Relaxed structures: Fm-3m Ag(100) on Fm-3m K2Te(111)

10 cells of Ag(100) on 3 of K2Te(111), with [01-1] along [10-1]; the film is strained by +3.5% and −0.4% in the plane and −2.1% along its normal. The learned potential PET-MAD placed the film on the substrate, for up to three pairs of terminations. DFT then relaxed up to 6 Å on each side of the interface, with the rest of the substrate held and the rest of the film rigid, and the same atoms of each slab alone.

The interface (Ag60K24Te12), relaxed in r2SCAN+rVV10:
96
Lattice="5.7496 0 0 -2.8748 14.9378 0 0 0 43.2" pbc="T T F"
K -0.001 3.322 7.611
K 2.874 8.302 7.611
K -0.001 13.281 7.611
Te 0 0.001 8.717
Te 2.875 4.98 8.717
Te 0 9.959 8.717
K 2.883 1.669 9.93
K 0.008 6.648 9.93
K 2.883 11.627 9.93
K 0 0 12.264
K 2.875 4.979 12.264
K 0 9.959 12.264
Te 2.875 1.66 13.437
Te 0 6.639 13.437
Te 2.875 11.618 13.437
K 0 3.32 14.611
K 2.875 8.299 14.611
K 0 13.278 14.611
K 2.875 1.66 16.958
K 0 6.639 16.958
K 2.875 11.618 16.958
Te 0 3.32 18.132
Te 2.875 8.299 18.132
Te 0 13.278 18.132
K 0 0 19.306
K 2.875 4.979 19.306
K 0 9.959 19.306
K 0.004 3.313 21.742
K 2.88 8.307 21.707
K 0.007 13.269 21.689
Te 2.876 4.975 22.712
Te 0.002 9.972 22.713
Te -2.869 14.91 22.716
K 0.004 6.671 23.133
K 2.878 11.639 23.051
K 2.884 1.627 23.164
Ag 1.511 5.102 25.591
Ag 4.353 5.097 25.61
Ag -1.381 14.137 25.561
Ag 1.49 14.142 25.552
Ag -1.395 8.219 25.702
Ag 1.515 8.211 25.702
Ag -1.349 11.124 25.739
Ag 1.466 11.118 25.761
Ag 1.465 2.207 25.862
Ag 4.4 2.207 25.851
Ag 2.934 0.632 27.641
Ag 0.06 6.648 27.56
Ag 2.933 6.647 27.6
Ag 0.056 12.694 27.606
Ag 2.934 12.666 27.601
Ag 0.056 0.612 27.683
Ag 2.932 3.724 27.71
Ag 0.059 3.762 27.691
Ag 0.057 9.632 27.718
Ag 2.936 9.661 27.691
Ag 1.493 2.178 29.642
Ag 4.372 2.178 29.641
Ag -1.378 8.136 29.647
Ag 1.497 8.137 29.646
Ag -1.376 11.171 29.643
Ag 1.493 11.171 29.642
Ag 1.498 5.205 29.659
Ag 4.37 5.204 29.659
Ag -1.379 14.118 29.66
Ag 1.496 14.118 29.66
Ag 0.059 0.693 31.637
Ag 2.933 0.693 31.637
Ag 0.059 3.68 31.637
Ag 2.933 3.68 31.637
Ag 0.059 6.668 31.637
Ag 2.933 6.668 31.637
Ag 0.059 9.655 31.637
Ag 2.933 9.655 31.637
Ag 0.059 12.643 31.637
Ag 2.933 12.643 31.637
Ag 1.493 2.185 33.643
Ag 4.368 2.185 33.643
Ag 1.493 5.173 33.643
Ag 4.368 5.173 33.643
Ag -1.382 8.16 33.643
Ag 1.493 8.16 33.643
Ag -1.382 11.148 33.643
Ag 1.493 11.148 33.643
Ag -1.382 14.135 33.643
Ag 1.493 14.135 33.643
Ag 0.054 0.693 35.602
Ag 2.929 0.693 35.602
Ag 0.054 3.681 35.602
Ag 2.929 3.681 35.602
Ag 0.054 6.668 35.602
Ag 2.929 6.668 35.602
Ag 0.054 9.656 35.602
Ag 2.929 9.656 35.602
Ag 0.054 12.643 35.602
Ag 2.929 12.643 35.602

The strained slab of Fm-3m Ag(100) alone (Ag60), relaxed in r2SCAN+rVV10:
60
Lattice="5.7496 0 0 -2.8748 14.9378 0 0 0 23.04" pbc="T T F"
Ag 1.495 2.187 6.557
Ag 4.37 2.187 6.557
Ag 1.495 5.174 6.557
Ag 4.37 5.174 6.557
Ag -1.38 8.162 6.557
Ag 1.495 8.162 6.557
Ag -1.38 11.149 6.557
Ag 1.495 11.149 6.557
Ag -1.38 14.137 6.557
Ag 1.495 14.137 6.557
Ag 0.059 0.692 8.517
Ag 2.933 0.692 8.517
Ag 0.059 3.679 8.517
Ag 2.933 3.679 8.517
Ag 0.059 6.667 8.517
Ag 2.933 6.667 8.517
Ag 0.059 9.654 8.517
Ag 2.933 9.654 8.517
Ag 0.059 12.642 8.517
Ag 2.933 12.642 8.517
Ag 1.498 2.185 10.523
Ag 4.372 2.185 10.523
Ag 1.498 5.172 10.523
Ag 4.372 5.172 10.523
Ag -1.377 8.16 10.523
Ag 1.497 8.16 10.523
Ag -1.377 11.147 10.523
Ag 1.497 11.147 10.523
Ag -1.377 14.135 10.523
Ag 1.497 14.135 10.523
Ag 0.062 0.691 12.517
Ag 2.936 0.691 12.517
Ag 0.062 3.679 12.517
Ag 2.936 3.679 12.517
Ag 0.062 6.666 12.517
Ag 2.936 6.666 12.517
Ag 0.062 9.654 12.517
Ag 2.936 9.654 12.517
Ag 0.062 12.641 12.517
Ag 2.936 12.641 12.517
Ag 1.496 2.183 14.523
Ag 4.371 2.183 14.523
Ag 1.496 5.171 14.523
Ag 4.371 5.171 14.523
Ag -1.379 8.159 14.523
Ag 1.496 8.159 14.523
Ag -1.379 11.146 14.523
Ag 1.496 11.146 14.523
Ag -1.379 14.134 14.523
Ag 1.496 14.134 14.523
Ag 0.057 0.691 16.483
Ag 2.932 0.691 16.483
Ag 0.057 3.679 16.483
Ag 2.932 3.679 16.483
Ag 0.057 6.666 16.483
Ag 2.932 6.666 16.483
Ag 0.057 9.654 16.483
Ag 2.932 9.654 16.483
Ag 0.057 12.642 16.483
Ag 2.932 12.642 16.483
